Relaxed surfaces of CaFe4As3 (Pnma)

Miller indices refer to the conventional cell with roughly a = 11.9 Å, b = 3.7 Å, c = 11.6 Å. A slab's termination, or an adsorbate's site, needn't be the most stable one. Unless it was free, the lattice is the bulk crystal's, which may come from another functional.

A (010) slab (36 As, 12 Ca and 48 Fe atoms), relaxed in r2SCAN:
96
Lattice="11.5659 0 0 0 11.8435 0 0 0 24.7076" pbc="T T F"
As 10.018 1.441 7.239
As 7.332 7.364 7.238
As 3.225 1.195 7.386
As 2.557 7.118 7.387
As 1.017 4.335 7.483
As 4.766 10.256 7.482
Fe 5.562 0.672 7.649
Ca 6.714 4.282 7.599
Fe 0.22 6.594 7.649
Ca 10.632 10.198 7.599
Fe 10.258 3.825 7.738
Fe 7.091 9.748 7.737
Fe 8.001 0.353 7.904
Fe 3.175 3.501 7.901
Fe 9.348 6.276 7.904
Fe 2.608 9.424 7.903
Ca 0.859 1.794 9.237
Ca 4.924 7.715 9.236
Fe 9.201 2.257 9.437
Fe 2.235 5.608 9.419
Fe 8.148 8.178 9.436
Fe 3.547 11.53 9.419
As 6.823 1.774 9.525
Fe 4.405 2.091 9.477
As 4.494 4.666 9.473
Fe 11.259 5.184 9.528
As 10.525 7.695 9.527
Fe 1.377 8.013 9.476
As 1.287 10.589 9.472
Fe 6.089 11.106 9.528
As 8.782 4.62 9.566
As 8.566 10.541 9.566
Fe 7.97 0.32 11.373
Fe 5.449 0.768 11.426
As 3.028 1.202 11.359
As 10.236 1.254 11.379
Fe 3.374 3.62 11.382
Fe 10.21 3.741 11.422
As 1.064 4.254 11.383
Fe 9.379 6.241 11.373
Fe 0.334 6.689 11.426
As 2.754 7.125 11.359
As 7.112 7.175 11.379
Fe 2.408 9.543 11.38
Fe 7.138 9.663 11.421
As 4.718 10.176 11.383
Ca 6.636 4.094 11.468
Ca 10.713 10.017 11.468
Ca 0.853 1.827 13.239
Ca 4.93 7.75 13.239
As 6.847 1.668 13.324
Fe 4.428 2.181 13.286
Fe 9.158 2.301 13.328
As 4.454 4.669 13.329
As 8.812 4.719 13.349
Fe 11.232 5.154 13.281
Fe 2.187 5.603 13.335
As 10.502 7.589 13.324
Fe 1.356 8.102 13.286
Fe 8.192 8.223 13.326
As 1.33 10.59 13.328
As 8.537 10.641 13.349
Fe 6.117 11.076 13.282
Fe 3.596 11.524 13.335
As 3 1.302 15.142
As 2.783 7.224 15.142
Fe 5.477 0.737 15.18
As 10.279 1.254 15.236
Fe 10.189 3.83 15.231
As 1.041 4.148 15.181
Fe 0.306 6.659 15.18
As 7.072 7.177 15.235
Fe 7.161 9.753 15.231
As 4.743 10.07 15.183
Fe 8.019 0.313 15.289
Fe 3.418 3.665 15.272
Fe 9.331 6.235 15.289
Fe 2.365 9.587 15.271
Ca 6.642 4.128 15.471
Ca 10.707 10.049 15.471
Fe 8.958 2.42 16.805
Fe 2.218 5.567 16.803
Fe 8.391 8.342 16.807
Fe 3.565 11.49 16.804
Fe 4.475 2.096 16.971
Fe 1.308 8.018 16.97
Ca 0.934 1.646 17.109
Fe 11.346 5.249 17.058
Ca 4.852 7.561 17.108
Fe 6.004 11.171 17.058
As 6.8 1.588 17.225
As 10.549 7.508 17.225
As 9.009 4.726 17.321
As 8.341 10.649 17.322
As 4.234 4.479 17.469
As 1.548 10.403 17.469

A (301) slab (36 As, 12 Ca and 48 Fe atoms, net moment 2.3 μB), relaxed in r2SCAN:
96
Lattice="3.875 0 0 0 36.6633 0 0 0 26.3691" pbc="T T F"
As 2.906 1.132 7.33
As 2.906 11.189 7.479
Fe 2.906 3.522 7.871
Fe 0.969 10.137 8.292
As 2.906 21.11 8.251
As 0.969 4.767 8.392
As 2.906 30.902 8.378
Fe 0.969 36.491 8.373
Fe 0.969 2.217 8.697
Fe 0.969 19.704 8.889
Ca 0.969 13.078 8.986
Ca 2.906 6.882 9.194
As 2.906 15.431 9.225
Fe 0.969 29.971 9.246
Fe 2.906 17.887 9.424
As 2.906 35.288 9.407
Fe 2.906 23.244 9.578
As 0.969 24.584 9.569
Ca 0.969 32.988 9.606
Fe 2.906 10.284 9.834
Fe 2.906 1.113 9.917
Fe 0.969 21.768 9.986
Ca 2.906 26.683 10.125
Fe 2.906 3.572 10.251
As 0.969 8.845 10.335
Fe 0.969 15.996 10.585
Fe 2.906 19.993 10.588
Fe 2.906 30.296 10.82
Fe 0.969 36.309 10.826
As 0.969 18.372 10.971
As 0.969 2.086 11.232
As 0.969 28.661 11.207
As 2.906 12.168 11.256
Fe 2.906 14.581 11.635
As 2.906 22.111 11.746
As 2.906 5.499 11.8
As 2.906 32.458 11.916
Fe 2.906 34.85 11.878
Fe 0.969 10.635 12.109
Fe 0.969 20.494 12.245
Fe 0.969 4.149 12.45
Fe 0.969 30.863 12.39
Fe 0.969 13.127 12.574
Ca 0.969 24.069 12.822
Fe 2.906 28.719 12.862
As 0.969 15.545 12.992
Ca 0.969 7.404 13.082
As 2.906 26.314 13.168
As 0.969 35.535 13.201
Ca 2.906 17.782 13.288
As 2.906 9.641 13.377
Ca 2.906 1.117 13.547
Fe 0.969 33.13 13.507
Fe 2.906 12.058 13.795
Fe 2.906 21.036 13.919
Fe 2.906 30.986 13.979
Fe 2.906 4.692 14.125
Fe 2.906 14.551 14.261
Fe 0.969 26.999 14.491
As 0.969 29.391 14.453
As 0.969 3.074 14.623
As 0.969 19.687 14.569
Fe 0.969 10.604 14.734
As 0.969 13.018 15.113
As 2.906 23.1 15.137
As 2.906 33.188 15.162
As 2.906 6.814 15.399
Fe 2.906 25.54 15.543
Fe 0.969 31.553 15.549
Fe 0.969 5.193 15.781
Fe 2.906 9.189 15.784
As 2.906 16.341 16.034
Fe 0.969 21.613 16.118
Ca 0.969 35.166 16.244
Fe 2.906 3.417 16.383
Fe 0.969 14.902 16.535
Fe 0.969 24.073 16.452
As 2.906 0.602 16.8
Fe 0.969 1.941 16.791
Ca 2.906 28.861 16.763
Fe 0.969 7.299 16.945
As 0.969 26.561 16.962
As 0.969 9.755 17.144
Fe 2.906 31.878 17.123
Ca 0.969 18.304 17.176
Ca 2.906 12.107 17.383
Fe 2.906 5.481 17.48
Fe 2.906 22.969 17.672
As 2.906 20.418 17.977
Fe 2.906 25.358 17.997
As 0.969 30.947 17.992
As 0.969 4.075 18.118
Fe 2.906 15.049 18.077
Fe 0.969 21.664 18.498
As 0.969 13.997 18.891
As 0.969 24.054 19.039

A (113) slab (48 As, 16 Ca and 64 Fe atoms, net moment 0.7 μB), relaxed in r2SCAN with the first 51 atoms held:
128
Lattice="12.4613 0 0 -3.615 15.9952 0 0 0 26.1395" pbc="T T F"
Ca 6.211 9.79 10.988
Fe 3.026 8.212 11.054
Fe 4.732 14.834 11.139
As 7.307 7.015 11.315
As 9.181 10.793 11.374
Fe 11.755 2.974 11.55
Fe 1 9.596 11.635
As 10.295 5.048 11.727
Ca 10.276 8.018 11.701
As 3.313 10.672 11.653
Fe -0.896 11.337 11.933
Fe 1.403 12.454 11.906
Fe 9.038 1.165 12.049
As 1.678 3.507 12.12
Ca 1.788 0.51 12.213
As 7.546 3.223 12.227
Fe -2.927 13.042 12.205
Fe 7.031 14.756 12.253
Fe 0.12 5.324 12.498
As -0.64 13.799 12.516
As 3.461 6.553 12.836
Fe 2.701 15.028 12.854
As 11.351 1.134 13.125
Ca 4.648 3.847 13.139
Fe 8.252 5.596 13.099
Fe 5.748 7.31 13.147
As 4.758 0.85 13.232
Fe 9.859 3.192 13.303
Fe 1.418 7.898 13.446
Fe 3.717 9.015 13.419
As 4.988 15.304 13.625
As -0.492 9.68 13.698
Fe 1.821 10.756 13.717
Ca 5.006 12.334 13.651
Fe 7.142 1.383 13.802
As 6.102 9.559 13.978
As 7.976 13.337 14.037
Fe 10.55 5.518 14.213
Fe -0.205 12.14 14.298
As 2.108 13.216 14.317
As 9.09 7.592 14.39
Ca 9.071 10.562 14.364
Fe -2.101 13.881 14.596
Fe 0.198 14.998 14.569
Fe 7.833 3.709 14.712
As 0.473 6.051 14.783
Fe 9.441 1.305 14.916
Ca 0.583 3.054 14.876
As 6.341 5.767 14.89
Fe 8.329 15.586 14.868
Fe -1.085 7.868 15.161
As 5.831 1.667 7.232
As 3.65 11.822 7.841
Ca 3.615 14.852 7.906
Fe 5.259 10.08 7.984
As 7.547 10.762 7.954
Fe 7.943 2.276 8.137
Fe 3.856 2.919 8.238
As 2.04 4.709 8.235
Fe 6.129 3.79 8.399
Ca 7.767 7.537 8.42
As 8.476 4.568 8.55
Fe 4.353 5.59 8.565
As -1.829 8.155 8.595
Fe 5.876 12.329 8.729
As 4.492 8.036 8.804
As 11.598 2.49 9.016
Ca -0.877 5.426 9
Fe 2.27 6.997 9.075
Fe 0.601 0.629 9.234
Fe 2.712 9.934 9.245
As 2.943 0.943 9.351
Fe 0.36 8.754 9.374
As 8.889 0.64 9.528
Ca -0.564 14.007 9.639
Fe 6.635 14.573 9.615
Fe -1.682 10.271 9.681
As 0.513 11.223 9.683
Fe 1.457 2.897 9.785
Fe 8.136 12.271 9.758
Fe 3.885 12.467 10.211
Fe 9.485 3.047 10.342
As 4.669 3.999 10.334
As 8.986 14.541 10.328
Ca 5.823 1.272 10.426
Fe 6.974 4.774 10.471
As 2.344 14.311 10.539
Fe 11.097 0.664 10.665
Fe 2.645 5.334 10.801
Fe 4.91 6.515 10.778
As 0.761 7.102 11.071
As 6.141 12.728 11.123
As 1.797 0.375 15.023
Fe 5.043 1.472 15.583
As 2.2 9.093 15.593
As 10.163 3.663 15.745
Ca 3.452 6.399 15.821
Fe 7.043 8.211 15.766
Fe 4.47 9.717 15.785
Fe 8.652 5.742 15.917
Fe 2.576 11.519 15.969
As 3.598 3.411 16.054
Fe 0.105 10.431 16.11
Fe 5.943 3.906 16.35
Fe 0.61 13.315 16.282
As 7.33 1.84 16.385
Ca 3.799 14.837 16.38
As -1.622 12.269 16.534
As 4.877 12.003 16.712
Fe 9.375 7.982 16.805
Fe -1.471 14.751 16.785
As 6.809 15.872 16.776
Fe 0.343 0.534 16.957
Fe 2.622 1.424 17.112
Ca 7.863 13.141 17.108
As 0.847 15.613 17.09
Fe 6.492 10.211 17.21
Fe 11.01 2.125 17.263
Fe 6.687 6.273 17.257
Fe 8.215 3.928 17.384
As -0.712 8.557 17.485
Ca -0.896 5.537 17.565
As 5.213 8.185 17.617
Fe 10.069 10.246 17.574
As 0.682 2.6 18.173
Fe 7.64 8.369 18.421
As 8.765 6.099 18.523
As 8.143 10.695 18.852
